Relaxed point defects in La3Ag3Sb4 (I-43d)

Each is one defect in a periodic cell, named by the atoms that it adds and removes. Nearby atoms may have rearranged, and its site needn't be the most stable one. Unless it was free, the lattice is the bulk crystal's, which may come from another functional.

One interstitial La atom (Ag18La19Sb24, charge +3, atomic moments summing to 1 μB), relaxed in r2SCAN:
61
Lattice="0 -10.2347 0 0 0 10.2347 -15.352 -5.1173 5.1173" pbc="T T T"
Sb -0.767 -5.965 0.812
Sb -3.289 -1.75 1.727
La -3.536 -5.134 2.32
Ag -1.199 -10.146 2.423
La -6.285 -10.288 2.611
Sb -3.362 -8.456 3.286
Sb -6.979 -6.992 3.286
Ag -5.022 -2.672 3.817
La -10.267 -7.677 3.975
Sb -11.119 -4.271 4.332
Sb -9.462 -11.004 4.363
Sb -0.993 -4.285 4.384
Sb -5.34 -5.356 4.931
La -2.445 -0.876 4.95
La -7.934 -3.541 5.132
La -12.809 -11.473 5.17
Ag -7.632 -9.01 5.196
Ag -12.783 -6.407 5.184
Ag -2.642 -6.441 5.188
Sb -14.43 -14.505 5.988
Sb -5.846 -11.253 5.981
La -15.316 -7.68 6.435
Ag -0.075 -2.526 6.352
Ag -10.382 -12.734 6.504
La -5.126 -7.953 6.732
La -3.643 -3.584 6.698
Sb -11.998 -8.517 6.93
Sb -1.763 -8.509 6.913
Sb -8.544 -6.881 6.902
Ag -6.475 -5.06 7.591
La -9.065 -10.197 7.749
La -0.822 -5.275 7.715
La -11.539 -5.121 7.733
Ag -3.844 -10.507 7.81
Ag -14.131 -10.231 7.766
Sb -1.611 -1.703 8.522
Sb -12.009 -11.911 8.627
Sb -8.572 -3.347 8.554
La -15.348 -12.794 9.035
Ag -10.242 -7.647 9.026
Sb -4.307 -5.853 9.261
Sb -14.503 -5.939 9.393
La -5.336 -2.541 9.444
Sb -5.985 -9.442 9.51
Ag -2.458 -3.841 10.015
Ag -12.77 -14.087 10.245
La -2.56 -8.96 10.222
La -7.723 -6.279 10.196
Ag -7.862 -11.425 10.35
La -12.802 -8.921 10.278
Sb -11.068 -5.93 11.135
Sb -9.411 -9.28 11.185
Ag -5.136 -7.626 11.475
La -10.288 -12.794 11.605
Sb -13.537 -12.014 12.007
Sb -6.958 -3.332 12.048
Ag -11.516 -10.187 12.832
La -13.994 -5.162 12.792
Ag -8.985 -5.129 12.876
Sb -13.604 -8.461 13.644
Ag -15.265 -12.95 14.115

One interstitial La atom (Ag18La19Sb24, charge +1), relaxed in r2SCAN:
61
Lattice="0 -10.2347 0 0 0 10.2347 -15.352 -5.1173 5.1173" pbc="T T T"
Sb -0.788 -5.971 0.803
Sb -3.291 -1.692 1.687
La -3.559 -5.104 2.325
Ag -1.173 -10.127 2.432
La -6.261 -10.293 2.624
Sb -3.36 -8.463 3.303
Sb -6.99 -7.005 3.265
Ag -4.986 -2.681 3.847
La -0.005 -7.651 3.919
La -10.255 -7.686 3.989
Sb -11.107 -4.271 4.336
Sb -9.446 -11.008 4.358
Sb -1.003 -4.267 4.353
Sb -5.353 -5.396 4.904
La -2.443 -0.928 4.926
La -12.808 -11.469 5.165
Ag -7.602 -8.995 5.194
Ag -12.783 -6.413 5.195
Ag -2.636 -6.406 5.221
La -7.909 -3.533 5.178
Sb -14.408 -14.492 5.98
Sb -5.878 -11.272 5.993
Ag -0.064 -2.532 6.342
La -15.349 -7.686 6.42
Ag -10.39 -12.737 6.512
La -5.076 -7.96 6.705
La -3.736 -3.612 6.763
Sb -11.983 -8.526 6.919
Sb -1.718 -8.54 6.895
Sb -8.567 -6.863 6.909
Ag -6.47 -5.1 7.556
La -9.016 -10.208 7.738
La -0.834 -5.268 7.693
La -11.531 -5.122 7.743
Ag -3.848 -10.536 7.795
Ag -14.129 -10.219 7.754
Sb -1.595 -1.702 8.513
Sb -12.009 -11.903 8.627
Sb -8.594 -3.331 8.63
Ag -10.241 -7.659 9.03
Sb -4.319 -5.886 9.283
Sb -14.483 -5.945 9.383
La -5.411 -2.58 9.357
Sb -5.983 -9.431 9.502
Ag -2.491 -3.843 9.991
Ag -12.777 -14.072 10.246
La -2.569 -8.984 10.226
La -7.724 -6.241 10.181
La -12.804 -8.918 10.263
Ag -7.86 -11.39 10.389
Sb -11.067 -5.92 11.143
Sb -9.419 -9.26 11.196
Ag -5.137 -7.624 11.485
La -10.285 -12.786 11.625
Sb -13.548 -12.003 12.01
Sb -6.943 -3.323 12.064
Ag -11.518 -10.18 12.83
La -13.984 -5.169 12.796
Ag -8.972 -5.117 12.889
Sb -13.603 -8.469 13.646
Ag -15.271 -12.947 14.113

One interstitial La atom (Ag18La19Sb24, charge +4, atomic moments summing to 0.5 μB), relaxed in r2SCAN:
61
Lattice="0 -10.2347 0 0 0 10.2347 -15.352 -5.1173 5.1173" pbc="T T T"
Sb -0.762 -5.964 0.815
Sb -3.29 -1.754 1.715
La -3.55 -5.131 2.305
Ag -1.207 -10.154 2.414
La -6.278 -10.292 2.599
Sb -3.352 -8.448 3.269
Sb -6.98 -7 3.293
Ag -5.022 -2.673 3.808
La -0.002 -7.69 3.906
La -10.272 -7.675 3.974
Sb -11.126 -4.273 4.334
Sb -9.47 -11.013 4.368
Sb -1.012 -4.279 4.399
Sb -5.329 -5.364 4.932
La -2.467 -0.838 4.95
La -7.933 -3.555 5.125
La -12.804 -11.469 5.183
Ag -7.653 -9.029 5.195
Ag -12.787 -6.409 5.185
Ag -2.652 -6.443 5.169
Sb -14.438 -14.508 5.986
Sb -5.83 -11.262 5.98
La -15.32 -7.672 6.435
Ag -0.071 -2.527 6.354
Ag -10.375 -12.741 6.508
La -5.15 -7.955 6.745
La -3.581 -3.565 6.658
Sb -12.009 -8.508 6.943
Sb -1.788 -8.472 6.921
Sb -8.527 -6.893 6.899
Ag -6.462 -5.05 7.588
La -0.804 -5.286 7.737
La -11.55 -5.12 7.738
Ag -3.842 -10.501 7.823
Ag -14.138 -10.228 7.777
La -9.085 -10.201 7.757
Sb -8.569 -3.353 8.54
Sb -1.61 -1.7 8.515
Sb -12.01 -11.906 8.636
Ag -10.234 -7.638 9.025
Sb -4.295 -5.84 9.238
Sb -14.51 -5.941 9.397
Sb -5.979 -9.453 9.515
La -5.319 -2.542 9.45
Ag -2.442 -3.837 10.012
La -2.559 -8.951 10.238
La -7.72 -6.283 10.199
Ag -12.774 -14.085 10.252
Ag -7.859 -11.441 10.342
La -12.782 -8.917 10.29
Sb -11.073 -5.933 11.137
Sb -9.408 -9.292 11.185
Ag -5.139 -7.63 11.471
La -10.288 -12.796 11.607
Sb -13.55 -11.997 12.008
Sb -6.959 -3.342 12.05
Ag -11.513 -10.188 12.839
La -13.989 -5.159 12.797
Ag -8.988 -5.137 12.875
Sb -13.613 -8.465 13.638
Ag -15.261 -12.944 14.12

One interstitial La atom (Ag18La19Sb24, charge +2, atomic moments summing to 1.6 μB), relaxed in r2SCAN:
61
Lattice="0 -10.2347 0 0 0 10.2347 -15.352 -5.1173 5.1173" pbc="T T T"
Sb -0.764 -5.962 0.813
Sb -3.292 -1.735 1.721
La -3.543 -5.122 2.308
Ag -1.2 -10.152 2.422
La -6.277 -10.289 2.605
Sb -3.351 -8.448 3.275
Sb -6.989 -7.002 3.279
Ag -5.025 -2.66 3.816
La 0.001 -7.674 3.917
La -10.265 -7.688 3.991
Sb -11.119 -4.275 4.339
Sb -9.462 -11.012 4.365
Sb -0.971 -4.286 4.363
Sb -5.333 -5.372 4.898
La -2.478 -0.845 4.969
La -12.802 -11.476 5.175
Ag -7.622 -9.013 5.193
Ag -12.781 -6.412 5.185
Ag -2.634 -6.438 5.178
La -7.915 -3.55 5.15
Sb -14.424 -14.511 5.994
Sb -5.869 -11.238 5.99
La -15.321 -7.685 6.427
Ag -0.086 -2.537 6.352
Ag -10.372 -12.738 6.511
La -3.618 -3.611 6.648
La -5.115 -7.946 6.744
Sb -11.991 -8.519 6.932
Sb -1.74 -8.499 6.907
Sb -8.544 -6.88 6.905
Ag -6.464 -5.065 7.572
La -0.847 -5.299 7.719
La -11.537 -5.12 7.738
Ag -3.853 -10.516 7.807
Ag -14.123 -10.235 7.76
La -9.036 -10.204 7.752
Sb -1.611 -1.691 8.518
Sb -12.007 -11.912 8.627
Sb -8.573 -3.34 8.584
Ag -10.237 -7.65 9.029
Sb -4.305 -5.851 9.263
Sb -14.509 -5.943 9.398
La -5.357 -2.551 9.419
Sb -5.988 -9.431 9.511
Ag -2.462 -3.834 10.001
Ag -12.775 -14.084 10.248
La -2.566 -8.953 10.215
La -7.719 -6.244 10.195
La -12.807 -8.921 10.278
Ag -7.877 -11.413 10.372
Sb -11.075 -5.933 11.138
Sb -9.413 -9.268 11.195
Ag -5.14 -7.617 11.475
La -10.285 -12.799 11.611
Sb -13.538 -12.012 12.012
Sb -6.983 -3.331 12.066
Ag -11.515 -10.188 12.835
La -14.001 -5.17 12.792
Ag -8.991 -5.136 12.889
Sb -13.609 -8.471 13.645
Ag -15.254 -12.955 14.127

Sb in place of one La atom (Ag18La17Sb25, charge -4), relaxed in r2SCAN:
60
Lattice="0 -10.2347 0 0 0 10.2347 -15.352 -5.1173 5.1173" pbc="T T T"
Sb -0.871 -6.006 0.809
Sb -3.38 -1.718 1.747
La -6.423 -10.216 2.557
Ag -1.25 -10.229 2.564
La -3.882 -5.116 2.561
Sb -3.409 -8.516 3.362
Sb -6.8 -6.859 3.393
La -10.193 -7.673 3.863
Ag -5.129 -2.56 3.851
Sb -9.391 -11.072 4.204
Sb -11.048 -4.311 4.212
Sb -0.882 -4.259 4.299
La -12.65 -11.681 5.124
Ag -2.52 -6.421 5.082
La -2.556 -1.315 5.139
Ag -7.649 -8.996 5.153
Ag -12.696 -6.365 5.23
La -7.773 -3.723 5.194
Sb -14.573 -14.472 5.88
Sb -5.949 -11.088 5.954
Sb -4.261 -4.281 5.956
La -15.262 -7.662 6.385
La -5.089 -7.673 6.358
Ag -0.024 -2.611 6.468
Ag -10.453 -13.293 6.737
Sb -11.947 -8.825 6.728
Sb -8.462 -6.842 6.745
Sb -1.722 -8.535 6.821
La -9.097 -10.339 7.62
Ag -14.155 -10.243 7.662
Ag -3.852 -10.237 7.693
Sb -11.875 -5.341 7.718
Ag -6.394 -5.117 7.651
La -1.348 -5.136 7.684
Sb -1.737 -1.722 8.541
Sb -11.987 -11.77 8.571
Sb -8.436 -3.374 8.622
Ag -10.328 -7.493 8.732
La -15.265 -12.798 8.953
La -5.102 -2.569 9.011
Sb -5.967 -9.373 9.379
Sb -4.277 -5.93 9.389
Sb -14.574 -6.022 9.471
Ag -12.707 -14.156 10.086
Ag -7.657 -11.444 10.226
La -2.543 -8.924 10.215
La -12.74 -8.797 10.175
La -7.746 -6.403 10.178
Ag -2.508 -3.829 10.285
Sb -9.42 -9.325 11.012
Sb -11.049 -5.881 11.221
La -10.215 -12.762 11.496
Ag -5.132 -7.656 11.468
Sb -13.621 -11.98 11.878
Sb -6.809 -3.363 11.956
Ag -11.557 -10.178 12.755
La -14.018 -5.135 12.794
Ag -8.859 -5.088 12.836
Sb -13.647 -8.486 13.69
Ag -15.33 -12.752 14.001

Sb in place of one La atom (Ag18La17Sb25, charge -3, atomic moments summing to 0.5 μB), relaxed in r2SCAN:
60
Lattice="0 -10.2347 0 0 0 10.2347 -15.352 -5.1173 5.1173" pbc="T T T"
Sb -0.873 -6.003 0.817
Sb -3.387 -1.723 1.738
La -6.41 -10.238 2.568
Ag -1.268 -10.236 2.563
La -3.874 -5.134 2.556
Sb -3.414 -8.529 3.372
Sb -6.818 -6.876 3.398
Ag -5.113 -2.572 3.837
La -10.216 -7.701 3.936
Sb -11.078 -4.33 4.189
Sb -9.428 -11.122 4.285
Sb -0.881 -4.279 4.3
La -12.761 -11.603 5.118
Ag -7.641 -9.033 5.149
Ag -2.528 -6.43 5.083
La -7.712 -3.801 5.15
La -2.55 -1.327 5.141
Ag -12.715 -6.317 5.298
Sb -14.578 -14.469 5.893
Sb -5.937 -11.12 5.963
Sb -4.28 -4.295 5.95
La -15.292 -7.668 6.384
La -5.089 -7.696 6.364
Ag -10.342 -13.023 6.538
Ag -0.009 -2.615 6.466
Sb -11.988 -8.688 6.83
Sb -1.737 -8.543 6.82
Sb -8.449 -6.878 6.773
Sb -11.594 -5.097 7.623
Ag -3.848 -10.251 7.692
Ag -14.162 -10.246 7.68
La -9.072 -10.225 7.688
Ag -6.408 -5.123 7.667
La -1.352 -5.143 7.68
Sb -11.971 -11.767 8.534
Sb -1.736 -1.732 8.54
Sb -8.463 -3.35 8.569
Ag -10.349 -7.403 8.793
La -15.281 -12.82 8.959
La -5.104 -2.572 8.995
Sb -5.966 -9.387 9.384
Sb -4.284 -5.948 9.393
Sb -14.597 -6.032 9.452
Ag -12.714 -14.21 10.03
Ag -7.647 -11.464 10.234
La -2.548 -8.937 10.22
La -12.767 -8.847 10.215
La -7.721 -6.421 10.204
Ag -2.523 -3.84 10.277
Sb -9.415 -9.353 11.056
Sb -11.044 -5.924 11.177
La -10.238 -12.795 11.425
Ag -5.129 -7.683 11.482
Sb -13.615 -11.991 11.869
Sb -6.831 -3.385 11.952
Ag -11.541 -10.223 12.778
La -14.031 -5.132 12.783
Ag -8.895 -5.127 12.818
Sb -13.636 -8.492 13.706
Ag -15.344 -12.772 13.993

Sb in place of one Ag atom (Ag17La18Sb25, charge +2, atomic moments summing to 1.1 μB), loosely relaxed in r2SCAN:
60
Lattice="0 -10.2347 0 0 0 10.2347 -15.352 -5.1173 5.1173" pbc="T T T"
Sb -0.883 -5.979 0.827
Sb -3.394 -1.722 1.75
Ag -1.267 -10.225 2.547
La -3.843 -5.126 2.544
La -6.437 -10.233 2.562
Sb -3.411 -8.519 3.347
Sb -6.83 -6.829 3.397
La -10.255 -7.675 3.787
Ag -5.115 -2.557 3.853
Sb -9.424 -11.061 4.274
Sb -11.098 -4.269 4.262
Sb -0.9 -4.256 4.285
La -12.812 -11.477 5.097
Ag -7.694 -8.952 5.128
Ag -2.48 -6.473 5.082
Ag -12.781 -6.391 5.089
La -7.735 -3.771 5.104
La -2.533 -1.2 5.109
Sb -3.999 -4.26 5.846
Sb -14.511 -14.512 5.948
Sb -5.983 -11.104 5.969
La -5.058 -7.793 6.267
Ag -10.3 -12.777 6.36
La -15.314 -7.654 6.407
Sb -11.936 -8.491 6.823
Sb -1.714 -8.544 6.832
Sb -8.748 -6.865 6.78
Sb -6.154 -5.17 7.645
Ag -3.857 -10.268 7.692
Ag -14.098 -10.238 7.669
La -9.01 -10.228 7.678
La -11.604 -5.103 7.677
La -1.196 -5.124 7.678
Sb -11.96 -11.95 8.531
Sb -1.707 -1.707 8.512
Sb -8.737 -3.314 8.562
La -15.313 -12.825 8.944
Ag -10.28 -7.66 8.99
La -5.094 -2.495 9.098
Sb -6.001 -9.376 9.371
Sb -14.518 -5.954 9.394
Sb -3.981 -5.993 9.484
Ag -7.703 -11.499 10.24
La -12.817 -8.961 10.232
La -2.529 -9.027 10.225
La -7.719 -6.4 10.243
Ag -12.78 -14.072 10.26
Ag -2.474 -3.772 10.259
Sb -9.415 -9.382 11.067
Sb -11.077 -5.947 11.09
Ag -15.35 -7.664 11.501
Ag -5.127 -7.691 11.473
La -10.267 -12.772 11.558
Sb -13.64 -11.942 11.949
Sb -6.843 -3.398 11.949
Ag -11.54 -10.208 12.781
La -14.084 -5.117 12.785
Ag -8.956 -5.111 12.808
Sb -13.656 -8.503 13.628
Ag -15.333 -12.808 14.069

Sb in place of one Ag atom (Ag17La18Sb25, charge +1, atomic moments summing to 0.5 μB), relaxed in r2SCAN:
60
Lattice="0 -10.2347 0 0 0 10.2347 -15.352 -5.1173 5.1173" pbc="T T T"
Sb -0.891 -5.967 0.83
Sb -3.401 -1.712 1.748
Ag -1.261 -10.218 2.544
La -6.43 -10.231 2.56
La -3.812 -5.12 2.556
Sb -3.408 -8.52 3.338
Sb -6.821 -6.826 3.392
La -10.25 -7.673 3.812
Ag -5.129 -2.567 3.849
Sb -9.425 -11.066 4.264
Sb -11.099 -4.271 4.258
Sb -0.901 -4.26 4.293
La -12.808 -11.451 5.106
Ag -7.691 -8.957 5.124
Ag -2.482 -6.474 5.099
Ag -12.786 -6.394 5.095
La -7.725 -3.81 5.143
La -2.534 -1.209 5.103
Sb -3.987 -4.233 5.859
Sb -14.504 -14.504 5.952
Sb -5.986 -11.117 5.966
La -5.05 -7.815 6.255
Ag -10.3 -12.778 6.35
La -15.308 -7.66 6.421
Sb -1.71 -8.553 6.84
Sb -11.949 -8.505 6.838
Sb -8.785 -6.865 6.761
Sb -6.118 -5.272 7.623
Ag -3.859 -10.29 7.705
Ag -14.104 -10.233 7.656
La -9.04 -10.208 7.672
La -11.592 -5.113 7.669
La -1.211 -5.119 7.685
Sb -11.949 -11.955 8.533
Sb -1.704 -1.705 8.514
Sb -8.747 -3.288 8.565
La -15.314 -12.809 8.94
Ag -10.291 -7.657 8.998
La -5.128 -2.549 9.059
Sb -5.996 -9.377 9.369
Sb -14.519 -5.952 9.393
Sb -3.947 -5.981 9.524
Ag -7.701 -11.483 10.236
La -12.826 -8.97 10.222
La -2.531 -9.008 10.227
La -7.719 -6.367 10.194
Ag -12.782 -14.074 10.257
Ag -2.473 -3.748 10.264
Sb -9.413 -9.372 11.072
Sb -11.081 -5.947 11.099
Ag -15.347 -7.66 11.504
Ag -5.143 -7.674 11.467
La -10.264 -12.77 11.554
Sb -13.644 -11.938 11.946
Sb -6.842 -3.398 11.941
Ag -11.541 -10.203 12.775
La -14.085 -5.113 12.789
Ag -8.948 -5.111 12.808
Sb -13.658 -8.502 13.629
Ag -15.324 -12.797 14.074

La in place of one Sb atom (Ag18La19Sb23, charge +2, atomic moments summing to 0.9 μB), relaxed in r2SCAN:
60
Lattice="0 -10.2347 0 0 0 10.2347 -15.352 -5.1173 5.1173" pbc="T T T"
Sb -0.786 -6.106 0.813
La -0.019 -2.57 1.335
Sb -3.391 -1.709 1.723
La -6.42 -10.248 2.544
Ag -1.323 -10.132 2.529
La -3.93 -5.103 2.564
Sb -6.866 -6.834 3.403
Sb -3.465 -8.503 3.45
La -10.205 -7.684 3.824
Ag -5.123 -2.538 3.828
Sb -9.412 -11.075 4.234
La -0.188 -7.65 4.23
Sb -11.229 -4.295 4.284
Sb -0.888 -4.298 4.271
La -12.721 -11.148 4.905
Ag -7.651 -8.983 5.094
La -7.679 -3.837 5.099
La -2.591 -1.265 5.109
Ag -12.809 -6.424 5.176
Ag -2.704 -6.334 5.168
Sb -5.958 -11.087 5.966
Sb -4.336 -4.228 5.977
Ag -10.322 -12.817 6.307
Ag -0.033 -2.563 6.341
La -14.068 -13.966 6.413
La -5.144 -7.71 6.455
Sb -8.458 -6.897 6.836
Sb -11.974 -8.546 6.854
Sb -1.78 -8.478 6.915
La -8.92 -10.306 7.625
Ag -14.143 -10.373 7.681
Ag -3.832 -10.288 7.697
La -11.17 -5.297 7.719
Ag -6.413 -5.107 7.683
La -1.308 -5.092 7.686
Sb -12.037 -12.05 8.394
Sb -8.526 -3.39 8.47
Sb -1.672 -1.716 8.544
Ag -10.155 -7.812 8.968
La -5.088 -2.583 8.968
Sb -14.533 -5.894 9.265
Sb -5.962 -9.425 9.397
Sb -4.303 -5.957 9.41
Ag -12.75 -14.124 10.115
Ag -7.652 -11.565 10.213
La -12.827 -8.961 10.167
La -2.597 -8.911 10.212
La -7.655 -6.411 10.254
Ag -2.543 -3.87 10.272
Sb -9.33 -9.438 11.033
Sb -11.063 -6.006 11.051
La -10.231 -12.823 11.491
Ag -5.119 -7.691 11.527
Sb -13.565 -11.939 11.897
Sb -6.865 -3.416 11.965
Ag -11.461 -10.154 12.624
La -14.04 -5.138 12.718
Ag -8.997 -5.122 12.804
Sb -13.635 -8.441 13.56
Ag -15.241 -12.824 14.008

La in place of one Sb atom (Ag18La19Sb23, charge +4, atomic moments summing to 0.9 μB), loosely relaxed in r2SCAN:
60
Lattice="0 -10.2347 0 0 0 10.2347 -15.352 -5.1173 5.1173" pbc="T T T"
Sb -0.743 -6.166 0.855
La -0.03 -2.582 1.319
Sb -3.371 -1.728 1.722
La -6.431 -10.254 2.551
Ag -1.342 -10.142 2.559
La -3.96 -5.11 2.577
Sb -3.471 -8.505 3.442
Sb -6.885 -6.819 3.416
La -10.2 -7.706 3.809
Ag -5.126 -2.539 3.821
Sb -9.404 -11.078 4.233
La -0.195 -7.629 4.241
Sb -11.291 -4.266 4.333
Sb -0.895 -4.312 4.266
La -12.663 -11.069 4.952
Ag -7.644 -8.98 5.088
Ag -12.794 -6.464 5.148
La -7.666 -3.833 5.106
La -2.618 -1.264 5.115
Ag -2.723 -6.346 5.166
Sb -5.955 -11.09 5.966
Sb -4.335 -4.225 5.979
Ag -10.3 -12.8 6.327
Ag -0.058 -2.561 6.313
La -13.986 -13.95 6.427
La -5.153 -7.712 6.464
Sb -8.449 -6.899 6.832
Sb -11.988 -8.524 6.877
Sb -1.78 -8.517 6.905
La -8.877 -10.298 7.626
Ag -14.138 -10.346 7.699
Ag -3.842 -10.294 7.709
La -11.109 -5.3 7.722
Ag -6.409 -5.111 7.685
La -1.349 -5.071 7.662
Sb -12.045 -12.027 8.392
Sb -8.51 -3.381 8.475
Sb -1.659 -1.707 8.553
Ag -10.143 -7.826 8.972
La -5.09 -2.59 8.976
Sb -14.522 -5.877 9.199
Sb -5.967 -9.42 9.401
Sb -4.307 -5.969 9.415
Ag -12.743 -14.125 10.074
Ag -7.639 -11.557 10.216
La -12.814 -8.949 10.175
La -2.664 -8.932 10.234
La -7.659 -6.389 10.259
Ag -2.544 -3.9 10.277
Sb -9.337 -9.44 11.047
Sb -11.064 -5.998 11.037
La -10.202 -12.809 11.459
Ag -5.148 -7.685 11.542
Sb -13.531 -12.011 11.912
Sb -6.887 -3.415 11.972
Ag -11.475 -10.182 12.618
La -14.016 -5.171 12.644
Ag -9.033 -5.119 12.811
Sb -13.66 -8.445 13.531
Ag -15.273 -12.748 13.963

La in place of one Sb atom (Ag18La19Sb23, charge +6), relaxed in r2SCAN:
60
Lattice="0 -10.2347 0 0 0 10.2347 -15.352 -5.1173 5.1173" pbc="T T T"
Sb -0.736 -6.202 0.872
La -0.052 -2.702 1.334
Sb -3.355 -1.736 1.69
La -6.436 -10.253 2.541
Ag -1.396 -10.175 2.613
La -3.961 -5.103 2.565
Sb -3.456 -8.484 3.4
Sb -6.897 -6.802 3.425
La -10.169 -7.731 3.819
Ag -5.126 -2.539 3.803
Sb -9.401 -11.071 4.237
La -0.178 -7.599 4.29
Sb -0.896 -4.306 4.265
Sb -11.38 -4.23 4.382
La -12.658 -11.059 4.948
Ag -7.621 -8.982 5.082
Ag -12.752 -6.527 5.139
La -7.654 -3.836 5.111
La -2.649 -1.275 5.139
Ag -2.74 -6.351 5.156
Sb -5.941 -11.095 5.956
Sb -4.333 -4.225 5.979
Ag -10.279 -12.781 6.328
Ag -0.069 -2.535 6.293
La -13.939 -13.925 6.46
La -5.149 -7.706 6.484
Sb -8.449 -6.906 6.83
Sb -12.01 -8.539 6.914
Sb -1.782 -8.524 6.91
La -8.851 -10.284 7.625
La -1.335 -5.079 7.647
Ag -14.135 -10.373 7.712
Ag -3.845 -10.306 7.716
La -11.063 -5.282 7.74
Ag -6.411 -5.113 7.687
Sb -12.045 -12.045 8.373
Sb -8.5 -3.368 8.474
Sb -1.621 -1.678 8.58
Ag -10.15 -7.831 8.972
La -5.104 -2.595 8.982
Sb -14.478 -5.83 9.083
Sb -5.967 -9.417 9.404
Sb -4.314 -5.967 9.417
Ag -12.723 -14.113 10.07
Ag -7.638 -11.552 10.216
La -12.809 -8.954 10.19
La -2.716 -8.908 10.202
Ag -2.544 -3.917 10.248
La -7.68 -6.378 10.26
Sb -9.339 -9.436 11.044
Sb -11.081 -6.003 11.039
La -10.192 -12.798 11.45
Ag -5.177 -7.666 11.547
Sb -13.519 -12.003 11.922
Sb -6.91 -3.417 11.982
Ag -11.467 -10.182 12.618
La -13.996 -5.156 12.594
Ag -9.073 -5.122 12.823
Sb -13.685 -8.44 13.521
Ag -15.276 -12.743 13.958

La in place of one Sb atom (Ag18La19Sb23, charge -2), relaxed in r2SCAN:
60
Lattice="0 -10.2347 0 0 0 10.2347 -15.352 -5.1173 5.1173" pbc="T T T"
Sb -0.817 -6.087 0.815
La -0.035 -2.53 1.371
Sb -3.42 -1.692 1.744
La -6.387 -10.254 2.532
Ag -1.323 -10.11 2.482
La -3.891 -5.102 2.553
Sb -6.845 -6.837 3.411
Sb -3.484 -8.5 3.482
La -10.24 -7.682 3.832
Ag -5.128 -2.545 3.847
La -0.219 -7.66 4.144
Sb -9.391 -11.109 4.231
Sb -11.192 -4.336 4.27
Sb -0.872 -4.264 4.251
La -12.76 -11.21 4.888
Ag -7.663 -8.985 5.071
La -7.698 -3.851 5.097
La -2.558 -1.238 5.115
Ag -12.881 -6.41 5.229
Ag -2.691 -6.302 5.186
Sb -5.967 -11.077 5.982
Sb -4.337 -4.204 5.989
Ag -10.346 -12.83 6.302
La -14.083 -14.026 6.407
La -5.141 -7.708 6.436
Ag -0.029 -2.561 6.395
Sb -11.93 -8.56 6.823
Sb -8.448 -6.898 6.835
Sb -1.777 -8.456 6.889
Ag -14.123 -10.374 7.644
La -8.949 -10.32 7.607
Ag -3.825 -10.267 7.709
La -11.214 -5.298 7.708
Ag -6.399 -5.101 7.686
La -1.291 -5.096 7.699
Sb -12.008 -12.045 8.421
Sb -8.523 -3.413 8.484
Sb -1.672 -1.649 8.555
Ag -10.171 -7.823 8.972
La -5.084 -2.566 8.982
Sb -14.567 -5.93 9.311
Sb -5.955 -9.4 9.394
Sb -4.296 -5.967 9.396
Ag -12.8 -14.131 10.125
Ag -7.656 -11.566 10.208
La -12.852 -8.965 10.162
La -2.506 -8.857 10.21
La -7.667 -6.417 10.235
Ag -2.536 -3.829 10.252
Sb -9.317 -9.442 11.035
Sb -11.077 -6.025 11.06
La -10.254 -12.853 11.47
Ag -5.108 -7.687 11.515
Sb -13.584 -11.893 11.859
Sb -6.856 -3.435 11.955
Ag -11.441 -10.171 12.627
La -14.03 -5.151 12.802
Ag -8.98 -5.139 12.79
Sb -13.589 -8.467 13.573
Ag -15.221 -12.854 14.008

La in place of one Sb atom (Ag18La19Sb23, charge +3, atomic moments summing to 0.4 μB), relaxed in r2SCAN:
60
Lattice="0 -10.2347 0 0 0 10.2347 -15.352 -5.1173 5.1173" pbc="T T T"
Sb -0.763 -6.129 0.825
La -0.018 -2.579 1.316
Sb -3.381 -1.719 1.72
La -6.425 -10.251 2.545
Ag -1.335 -10.144 2.559
La -3.944 -5.104 2.571
Sb -3.466 -8.499 3.441
Sb -6.872 -6.825 3.414
La -10.203 -7.7 3.813
Ag -5.125 -2.539 3.825
Sb -9.41 -11.077 4.228
La -0.186 -7.637 4.244
Sb -11.251 -4.283 4.309
Sb -0.893 -4.301 4.265
La -12.692 -11.103 4.924
Ag -7.649 -8.982 5.09
La -7.674 -3.833 5.106
La -2.61 -1.267 5.117
Ag -12.796 -6.44 5.162
Ag -2.709 -6.338 5.17
Sb -5.956 -11.086 5.966
Sb -4.336 -4.229 5.98
Ag -10.313 -12.808 6.316
Ag -0.049 -2.564 6.326
La -14.028 -13.97 6.42
La -5.147 -7.711 6.459
Sb -8.452 -6.9 6.834
Sb -11.977 -8.536 6.861
Sb -1.777 -8.499 6.912
La -8.906 -10.303 7.624
Ag -14.143 -10.358 7.69
Ag -3.834 -10.29 7.705
La -11.132 -5.301 7.721
Ag -6.414 -5.111 7.684
La -1.309 -5.095 7.676
Sb -12.046 -12.042 8.392
Sb -8.517 -3.382 8.472
Sb -1.666 -1.716 8.55
Ag -10.149 -7.821 8.97
La -5.092 -2.588 8.969
Sb -14.52 -5.886 9.232
Sb -5.965 -9.422 9.397
Sb -4.305 -5.964 9.412
Ag -12.747 -14.122 10.094
Ag -7.649 -11.559 10.215
La -12.823 -8.952 10.166
La -2.622 -8.925 10.221
La -7.661 -6.404 10.258
Ag -2.547 -3.885 10.271
Sb -9.338 -9.439 11.041
Sb -11.064 -6.002 11.046
La -10.221 -12.813 11.477
Ag -5.134 -7.687 11.533
Sb -13.559 -11.972 11.906
Sb -6.88 -3.413 11.97
Ag -11.477 -10.167 12.614
La -14.041 -5.14 12.693
Ag -9.013 -5.122 12.811
Sb -13.643 -8.432 13.541
Ag -15.255 -12.792 13.995
